Relaxed structures from a DFT study of O at the coincidence interface of Rh(111) with bcc Ta(110)

They can include metastable forms and reference structures, such as a clean host or a free molecule. Learned potentials proposed many of the starting structures, and made any amorphous part.

A slab (ORh84Ta40), relaxed in r2SCAN with the first 22 atoms held:
125
Lattice="-4.0309 6.9817 0 -6.7181 -6.9817 0 0 0 35.43" pbc="T T F"
Ta -6.312 -4.909 13.519
Ta -3.955 -3.496 13.519
Ta -6.962 -2.056 13.484
Ta -9.821 -0.754 13.518
Ta -4.446 -0.754 13.518
Ta -7.423 0.761 13.509
Ta -2.049 0.761 13.509
Ta -4.969 2.073 13.519
Ta -2.612 3.486 13.519
Ta -5.618 4.926 13.484
Rh -4.709 -4.783 15.744
Rh -7.479 -4.71 15.74
Rh -5.959 -2.443 15.709
Rh -3.366 2.199 15.744
Rh -6.136 2.272 15.74
Rh -4.616 4.539 15.709
Rh -8.701 -2.368 15.755
Rh -3.327 -2.368 15.755
Rh -7.414 -0.171 15.803
Rh -2.039 -0.171 15.803
Rh -10.134 -0.016 15.841
Rh -4.759 -0.016 15.841
Ta -7.837 -4.188 6.5
Ta -5.414 -2.789 6.498
Ta -8.371 -1.394 6.501
Ta -2.997 -1.394 6.502
Ta -5.955 0.002 6.5
Ta -0.58 0.002 6.5
Ta -8.911 1.397 6.505
Ta -3.537 1.397 6.505
Ta -6.493 2.794 6.5
Ta -4.071 4.192 6.498
Ta -6.356 -4.884 8.79
Ta -3.94 -3.489 8.78
Ta -6.897 -2.094 8.787
Ta -9.852 -0.696 8.788
Ta -4.478 -0.696 8.788
Ta -7.429 0.7 8.79
Ta -2.054 0.7 8.79
Ta -5.012 2.097 8.79
Ta -2.596 3.492 8.78
Ta -5.554 4.888 8.787
Ta -7.821 -4.192 11.138
Ta -5.43 -2.787 11.127
Ta -8.379 -1.393 11.138
Ta -3.005 -1.392 11.138
Ta -8.908 1.403 11.144
Ta -3.534 1.403 11.144
Ta -6.478 2.789 11.138
Ta -4.086 4.195 11.127
Ta -5.948 -0.001 11.155
Ta -0.574 -0.001 11.155
Rh -6.078 -5.489 18.036
Rh -7.389 -3.18 17.991
Rh -4.691 -3.206 18.015
Rh -6.055 -0.876 18.02
Rh -8.772 -0.846 18.035
Rh -3.397 -0.845 18.034
Rh -7.408 1.448 18.016
Rh -2.035 1.447 18.016
Rh -4.734 1.494 18.036
Rh -6.044 3.802 17.991
Rh -3.347 3.775 18.016
Rh -4.711 6.107 18.02
Rh -6.055 -3.955 20.204
Rh -7.405 -1.638 20.208
Rh -4.717 -1.64 20.208
Rh -2.03 -1.639 20.208
Rh -8.751 0.694 20.208
Rh -6.064 0.691 20.206
Rh -3.377 0.694 20.206
Rh -0.69 0.689 20.212
Rh -7.397 3.02 20.203
Rh -4.712 3.028 20.206
Rh -2.022 3.021 20.205
Rh -3.374 5.342 20.209
Rh -7.402 -4.736 22.394
Rh -4.712 -4.737 22.399
Rh -8.743 -2.412 22.403
Rh -6.058 -2.412 22.398
Rh -3.374 -2.413 22.401
Rh -10.087 -0.08 22.401
Rh -7.4 -0.083 22.398
Rh -4.715 -0.083 22.398
Rh -2.029 -0.083 22.398
Rh -6.059 2.244 22.394
Rh -3.37 2.242 22.398
Rh -4.716 4.569 22.401
Rh -6.059 -5.519 24.603
Rh -7.406 -3.183 24.605
Rh -4.71 -3.183 24.606
Rh -8.746 -0.86 24.599
Rh -6.06 -0.858 24.607
Rh -3.369 -0.857 24.6
Rh -7.403 1.466 24.605
Rh -4.715 1.469 24.604
Rh -2.028 1.468 24.604
Rh -6.056 3.795 24.602
Rh -3.375 3.795 24.603
Rh -4.717 6.121 24.606
Rh -6.058 -3.962 26.748
Rh -7.4 -1.643 26.795
Rh -4.723 -1.643 26.79
Rh -2.032 -1.634 26.777
Rh -8.75 0.699 26.794
Rh -6.064 0.69 26.778
Rh -3.374 0.69 26.777
Rh -0.682 0.706 26.789
Rh -7.415 3.017 26.791
Rh -4.719 3.014 26.782
Rh -2.02 3.016 26.789
Rh -3.372 5.345 26.767
Rh -8.783 -2.394 28.924
Rh -3.33 -2.383 28.925
Rh -10.095 -0.124 28.921
Rh -7.401 -0.083 28.945
Rh -4.713 -0.084 28.937
Rh -2.027 -0.07 28.935
Rh -6.058 2.247 28.936
Rh -3.372 2.24 28.933
Rh -4.718 4.561 28.929
Rh -7.439 -4.757 29.019
Rh -4.675 -4.76 29.017
Rh -6.057 -2.359 29.016
O -6.054 -3.956 30.175

A slab (ORh84Ta40), relaxed in r2SCAN with the first 22 atoms held:
125
Lattice="-4.0309 6.9817 0 -6.7181 -6.9817 0 0 0 35.43" pbc="T T F"
Ta -6.312 -4.909 13.519
Ta -3.955 -3.496 13.519
Ta -6.962 -2.056 13.484
Ta -9.821 -0.754 13.518
Ta -4.446 -0.754 13.518
Ta -7.423 0.761 13.509
Ta -2.049 0.761 13.509
Ta -4.969 2.073 13.519
Ta -2.612 3.486 13.519
Ta -5.618 4.926 13.484
Rh -4.709 -4.783 15.744
Rh -7.479 -4.71 15.74
Rh -5.959 -2.443 15.709
Rh -3.366 2.199 15.744
Rh -6.136 2.272 15.74
Rh -4.616 4.539 15.709
Rh -8.701 -2.368 15.755
Rh -3.327 -2.368 15.755
Rh -7.414 -0.171 15.803
Rh -2.039 -0.171 15.803
Rh -10.134 -0.016 15.841
Rh -4.759 -0.016 15.841
Ta -7.837 -4.188 6.5
Ta -5.415 -2.789 6.498
Ta -8.372 -1.394 6.502
Ta -2.997 -1.395 6.502
Ta -5.955 0.002 6.5
Ta -0.581 0.002 6.5
Ta -8.912 1.397 6.505
Ta -3.537 1.397 6.505
Ta -6.493 2.794 6.5
Ta -4.071 4.192 6.498
Ta -6.356 -4.885 8.79
Ta -3.94 -3.489 8.78
Ta -6.897 -2.094 8.787
Ta -9.852 -0.696 8.788
Ta -4.478 -0.696 8.788
Ta -7.429 0.7 8.79
Ta -2.054 0.7 8.79
Ta -5.012 2.097 8.79
Ta -2.597 3.492 8.78
Ta -5.554 4.887 8.787
Ta -7.821 -4.193 11.138
Ta -5.43 -2.787 11.127
Ta -8.379 -1.393 11.138
Ta -3.005 -1.393 11.138
Ta -8.909 1.402 11.144
Ta -3.534 1.403 11.143
Ta -6.478 2.789 11.138
Ta -4.086 4.195 11.127
Ta -5.948 -0.001 11.155
Ta -0.574 -0.001 11.155
Rh -6.077 -5.488 18.035
Rh -7.387 -3.179 17.991
Rh -4.69 -3.206 18.015
Rh -6.054 -0.875 18.018
Rh -8.769 -0.845 18.034
Rh -3.397 -0.846 18.032
Rh -7.407 1.449 18.016
Rh -2.033 1.448 18.016
Rh -4.733 1.493 18.036
Rh -6.043 3.804 17.989
Rh -3.346 3.776 18.013
Rh -4.71 6.107 18.019
Rh -6.053 -3.954 20.204
Rh -7.404 -1.637 20.205
Rh -4.714 -1.638 20.204
Rh -2.027 -1.638 20.207
Rh -8.75 0.695 20.208
Rh -6.062 0.691 20.206
Rh -3.374 0.698 20.21
Rh -0.687 0.692 20.208
Rh -7.395 3.022 20.201
Rh -4.71 3.028 20.199
Rh -2.019 3.022 20.2
Rh -3.373 5.342 20.208
Rh -7.397 -4.735 22.393
Rh -4.711 -4.737 22.399
Rh -8.737 -2.407 22.402
Rh -6.056 -2.41 22.396
Rh -3.374 -2.411 22.399
Rh -10.085 -0.08 22.397
Rh -7.398 -0.082 22.397
Rh -4.713 -0.083 22.395
Rh -2.024 -0.082 22.396
Rh -6.059 2.243 22.389
Rh -3.364 2.242 22.395
Rh -4.713 4.574 22.394
Rh -6.056 -5.511 24.6
Rh -7.405 -3.185 24.609
Rh -4.707 -3.183 24.609
Rh -8.746 -0.863 24.609
Rh -6.057 -0.857 24.602
Rh -3.367 -0.857 24.601
Rh -7.397 1.475 24.606
Rh -4.712 1.472 24.598
Rh -2.027 1.474 24.607
Rh -6.044 3.803 24.583
Rh -3.378 3.792 24.57
Rh -4.709 6.123 24.61
Rh -6.058 -3.965 26.77
Rh -7.402 -1.635 26.781
Rh -4.713 -1.634 26.776
Rh -2.026 -1.64 26.776
Rh -8.749 0.695 26.771
Rh -6.059 0.697 26.774
Rh -3.366 0.698 26.775
Rh -0.68 0.695 26.772
Rh -7.413 3.013 26.795
Rh -4.711 3.025 26.769
Rh -2.018 3.018 26.797
Rh -3.37 5.358 26.798
Rh -8.74 -2.403 28.929
Rh -6.05 -2.358 28.926
Rh -3.371 -2.427 28.929
Rh -7.354 -0.099 28.928
Rh -4.706 -0.063 28.931
Rh -2.075 -0.11 28.925
Rh -3.359 2.242 28.925
Rh -6.061 2.251 28.927
Rh -4.709 4.584 28.925
Rh -7.426 -4.715 29.023
Rh -4.683 -4.719 29.02
Rh -10.087 -0.119 29.026
O -6.055 -5.51 30.208
